Relaxed structures: R-3m LiCoO2(10-14) on Fd-3m ZnGa2O4(100)

2 cells of LiCoO2(10-14) on 1 of ZnGa2O4(100), with [20-2-1] along [011]; the film is strained by +5.0% and +4.3% in the plane and −2.9% along its normal. The learned potential PET-MAD placed the film on the substrate, for up to three pairs of terminations. DFT then relaxed up to 6 Å on each side of the interface, with the rest of the substrate held and the rest of the film rigid, and the same atoms of each slab alone.

The interface (18 Co, 18 Ga, 18 Li, 72 O and 9 Zn atoms), relaxed in r2SCAN+rVV10:
135
Lattice="5.8848 0 0 0 5.8848 0 0 0 50.4" pbc="T T F"
O 1.43 2.676 6.996
O 4.224 3.878 7.015
Ga 5.842 3.439 7.359
Zn 2.922 2.997 8.052
O 0.058 4.543 9.105
O 5.827 1.24 9.154
O 2.95 1.308 9.278
Ga 4.431 5.833 9.302
Ga 1.42 0.058 9.356
O 2.896 4.616 9.36
Zn 0.006 2.873 10.283
O 1.605 0.027 11.29
Ga 2.963 1.48 11.315
Ga 2.927 4.418 11.333
O 4.272 5.873 11.261
O 1.61 2.937 11.412
O 4.279 2.945 11.409
Zn 5.872 0.001 12.398
O 2.942 1.605 13.309
O 2.942 4.279 13.309
Ga 1.471 2.942 13.405
Ga 4.414 2.942 13.405
O 0 1.605 13.499
O 0 4.279 13.499
Zn 2.942 0 14.445
O 1.337 2.942 15.39
O 4.548 2.942 15.39
Ga 0 1.471 15.485
Ga 0 4.414 15.485
O 1.337 0 15.58
O 4.548 0 15.58
Zn 2.942 2.942 16.525
O 0 1.337 17.471
O 0 4.548 17.471
Ga 1.471 0 17.566
Ga 4.414 0 17.566
O 2.942 1.337 17.661
O 2.942 4.548 17.661
Zn 0 2.942 18.606
O 1.605 0 19.551
O 4.279 0 19.551
Ga 2.942 1.471 19.646
Ga 2.942 4.414 19.646
O 1.605 2.942 19.741
O 4.279 2.942 19.741
Zn 0.001 0 20.658
O 2.93 1.603 21.65
Ga 1.474 2.943 21.729
Ga 4.404 2.943 21.713
O 2.93 4.283 21.65
O 0.02 1.61 21.776
O 0.02 4.276 21.777
Zn 2.948 0.001 22.823
Ga 5.814 1.438 23.714
O 4.555 2.943 23.685
Ga 5.814 4.448 23.714
O 4.625 0.001 23.791
O 1.239 2.943 23.767
O 1.296 0.001 24.112
Zn 2.895 2.943 24.899
Ga 2.237 0.001 25.843
O 3.225 1.475 25.972
O 3.224 4.411 25.973
O 1.7 0 27.667
Co 3.084 1.523 27.868
O 1.782 2.942 27.877
Co 3.083 4.363 27.868
O 4.341 0 27.981
Li 0.153 1.543 27.966
O 4.343 2.943 28
Li 0.142 4.382 27.966
Li 1.578 0.002 29.83
Co 4.461 0.002 29.841
O 3.171 1.467 29.782
Li 1.588 2.945 29.835
O 3.171 4.421 29.783
O 5.744 1.471 29.891
Co 4.466 2.944 29.857
O 5.743 4.418 29.892
O 1.31 0.002 31.81
O 4.63 0.003 31.756
Co 0.03 1.473 31.781
Li 2.984 1.469 31.775
O 1.31 2.945 31.813
O 4.631 2.945 31.757
Co 0.029 4.417 31.781
Li 2.983 4.419 31.775
Co 1.481 0.001 33.707
Li 4.423 0.004 33.707
O 0.201 1.477 33.675
O 2.76 1.467 33.738
Co 1.481 2.944 33.707
Li 4.423 2.946 33.707
O 0.201 4.419 33.675
O 2.76 4.409 33.738
O 1.655 0.006 35.606
Co 2.934 1.472 35.638
Li 5.875 1.475 35.638
O 1.655 2.948 35.606
Co 2.934 4.415 35.638
Li 5.875 4.418 35.638
O 4.213 2.938 35.669
O 4.213 5.881 35.669
O 3.107 1.477 37.537
O 3.107 4.419 37.537
Li 1.444 0.004 37.569
Co 4.387 0.001 37.569
O 5.666 1.467 37.6
Li 1.444 2.946 37.569
Co 4.387 2.944 37.569
O 5.666 4.409 37.6
O 4.561 0.006 39.468
Li 2.897 1.475 39.499
Co 5.84 1.472 39.5
O 1.234 2.938 39.531
O 4.561 2.948 39.468
Li 2.897 4.418 39.499
Co 5.84 4.415 39.5
O 1.234 5.881 39.531
Li 4.422 0.004 41.449
O 0.121 1.471 41.401
Co 1.394 2.941 41.444
Li 4.422 2.946 41.449
O 0.121 4.413 41.401
Co 1.394 5.883 41.444
O 2.657 1.469 41.492
O 2.657 4.411 41.492
Co 2.881 1.469 43.3
O 1.584 2.939 43.337
Co 2.881 4.412 43.3
O 1.584 5.882 43.337
Li 5.668 1.479 43.389
O 4.12 2.94 43.367
Li 5.668 4.422 43.389
O 4.12 5.883 43.367

The strained slab of R-3m LiCoO2(10-14) alone (18 Co, 18 Li and 36 O atoms), relaxed in r2SCAN+rVV10:
72
Lattice="5.8848 0 0 0 5.8848 0 0 0 28.8" pbc="T T F"
O 1.722 0.001 6.666
O 4.246 0 6.711
Li 0.167 1.487 6.661
Co 2.952 1.472 6.736
O 1.722 2.943 6.666
O 4.246 2.943 6.711
Li 0.167 4.429 6.661
Co 2.952 4.415 6.736
Li 1.424 0.007 8.589
Co 4.438 0.002 8.596
O 3.176 1.472 8.556
O 5.716 1.473 8.641
Li 1.424 2.949 8.589
Co 4.438 2.944 8.596
O 3.176 4.415 8.556
O 5.716 4.416 8.641
O 4.604 0.003 10.507
Li 2.939 1.472 10.544
Co 5.882 1.474 10.537
O 4.604 2.945 10.507
Li 2.939 4.415 10.544
Co 5.882 4.417 10.537
O 1.28 0.003 10.571
O 1.28 2.945 10.571
O 0.167 1.478 12.435
O 0.167 4.42 12.435
Co 1.446 0.002 12.467
Li 4.388 0.005 12.467
O 2.725 1.468 12.498
Co 1.446 2.944 12.467
Li 4.388 2.947 12.467
O 2.725 4.41 12.498
O 1.62 0.006 14.366
Co 2.899 1.473 14.398
Li 5.841 1.476 14.398
O 1.62 2.949 14.366
O 4.178 2.939 14.429
Co 2.899 4.416 14.398
Li 5.841 4.418 14.398
O 4.178 5.881 14.429
Li 1.409 0.005 16.328
Co 4.352 0.002 16.329
O 3.073 1.478 16.297
Li 1.409 2.947 16.328
Co 4.352 2.944 16.329
O 3.073 4.42 16.297
O 5.631 1.468 16.36
O 5.631 4.41 16.36
O 4.526 0.006 18.228
O 4.526 2.949 18.228
Li 2.862 1.476 18.259
Co 5.805 1.473 18.26
O 1.2 2.939 18.291
Li 2.862 4.418 18.259
Co 5.805 4.416 18.26
O 1.2 5.881 18.291
Li 4.387 0.005 20.209
O 0.087 1.472 20.161
Co 1.359 2.942 20.204
Li 4.387 2.947 20.209
O 0.087 4.414 20.161
Co 1.359 5.884 20.204
O 2.623 1.469 20.252
O 2.623 4.412 20.252
Co 2.846 1.47 22.06
Li 5.633 1.48 22.149
O 1.549 2.94 22.096
O 4.085 2.941 22.127
Co 2.846 4.413 22.06
Li 5.633 4.423 22.149
O 1.549 5.883 22.096
O 4.085 5.884 22.127

The interface (18 Co, 18 Ga, 18 Li, 72 O and 9 Zn atoms), relaxed in r2SCAN+rVV10:
135
Lattice="5.8848 0 0 0 5.8848 0 0 0 50.4" pbc="T T F"
O 1.332 3.342 6.877
Ga 5.814 4.226 7.349
O 4.409 5.254 7.265
Zn 2.412 2.984 8.345
Ga 4.343 5.882 9.066
O 5.83 1.241 9.194
O 2.846 1.336 9.283
O 0.041 4.487 9.281
O 2.821 4.586 9.42
Ga 1.335 0.024 9.51
Zn 5.871 2.815 10.347
O 4.246 0.009 11.226
O 1.597 0.03 11.388
Ga 2.969 1.47 11.378
Ga 2.954 4.426 11.379
O 1.618 2.926 11.463
O 4.271 2.94 11.462
Zn 5.804 0 12.423
O 2.942 1.605 13.357
O 2.942 4.279 13.357
O 0 1.605 13.547
Ga 1.471 2.942 13.452
Ga 4.414 2.942 13.452
O 0 4.279 13.547
Zn 2.942 0 14.493
O 1.337 2.942 15.438
O 4.548 2.942 15.438
Ga 0 1.471 15.533
Ga 0 4.414 15.533
O 1.337 0 15.628
O 4.548 0 15.628
Zn 2.942 2.942 16.573
O 0 1.337 17.519
O 0 4.548 17.519
Ga 1.471 0 17.614
Ga 4.414 0 17.614
O 2.942 1.337 17.709
O 2.942 4.548 17.709
Zn 0 2.942 18.654
O 1.605 0 19.599
O 4.279 0 19.599
Ga 2.942 1.471 19.694
Ga 2.942 4.414 19.694
O 1.605 2.942 19.789
O 4.279 2.942 19.789
Zn 5.883 5.814 20.725
O 2.951 1.611 21.684
O 2.944 4.273 21.687
O 5.882 1.602 21.76
Ga 1.467 2.956 21.768
Ga 4.42 2.959 21.762
O 0.003 4.25 21.919
Zn 3.001 5.865 22.828
Ga 5.877 1.337 23.639
O 1.306 2.833 23.741
O 4.555 2.849 23.802
O 4.626 5.863 23.88
O 1.384 0.035 23.99
Ga 5.834 4.37 24.035
Zn 2.924 2.378 24.712
O 0.342 4.415 25.859
Ga 1.585 5.702 26.002
O 2.788 1.174 26.114
Li 5.702 4.258 27.729
O 1.658 5.691 27.942
Co 2.945 1.286 27.999
O 1.71 2.74 28.04
Li 0.015 1.517 28.092
O 4.215 2.75 28.065
Co 2.917 4.153 28.091
O 4.208 5.665 28.068
O 3.106 1.281 29.899
O 3.123 4.242 29.909
Li 1.35 5.7 29.907
Co 4.378 5.695 29.943
O 5.654 1.288 29.992
Li 1.403 2.771 29.954
Co 4.38 2.759 29.96
O 5.66 4.227 29.989
Li 2.877 1.271 31.869
Co 5.828 1.289 31.887
O 1.225 2.762 31.919
O 4.548 2.761 31.855
Li 2.882 4.239 31.904
Co 5.827 4.233 31.884
O 1.224 5.702 31.914
O 4.548 5.704 31.857
O 0.114 1.293 33.782
O 2.672 1.283 33.845
Co 1.393 2.76 33.814
Li 4.335 2.762 33.813
O 0.114 4.235 33.782
O 2.672 4.225 33.845
Co 1.393 5.702 33.814
Li 4.335 5.705 33.813
Co 2.846 1.288 35.745
Li 5.788 1.291 35.744
O 1.567 2.764 35.713
Co 2.846 4.231 35.745
Li 5.788 4.234 35.744
O 1.567 5.706 35.713
O 4.125 2.754 35.776
O 4.125 5.697 35.776
O 3.02 1.293 37.644
O 3.02 4.235 37.644
O 5.579 1.283 37.707
Li 1.356 2.762 37.675
Co 4.299 2.76 37.675
O 5.579 4.225 37.707
Li 1.356 5.705 37.675
Co 4.299 5.702 37.675
Li 2.809 1.291 39.606
Co 5.752 1.288 39.606
O 1.147 2.754 39.638
O 4.473 2.764 39.575
Li 2.809 4.234 39.606
Co 5.752 4.231 39.606
O 1.147 5.697 39.638
O 4.473 5.706 39.575
O 0.034 1.287 41.507
O 0.034 4.229 41.507
O 2.57 1.285 41.599
Co 1.307 2.757 41.55
Li 4.335 2.763 41.556
O 2.57 4.227 41.599
Co 1.307 5.699 41.55
Li 4.335 5.705 41.556
Co 2.793 1.285 43.407
O 1.496 2.755 43.443
Co 2.793 4.228 43.407
O 1.496 5.698 43.443
Li 5.58 1.295 43.496
O 4.032 2.756 43.473
Li 5.58 4.238 43.496
O 4.032 5.699 43.473
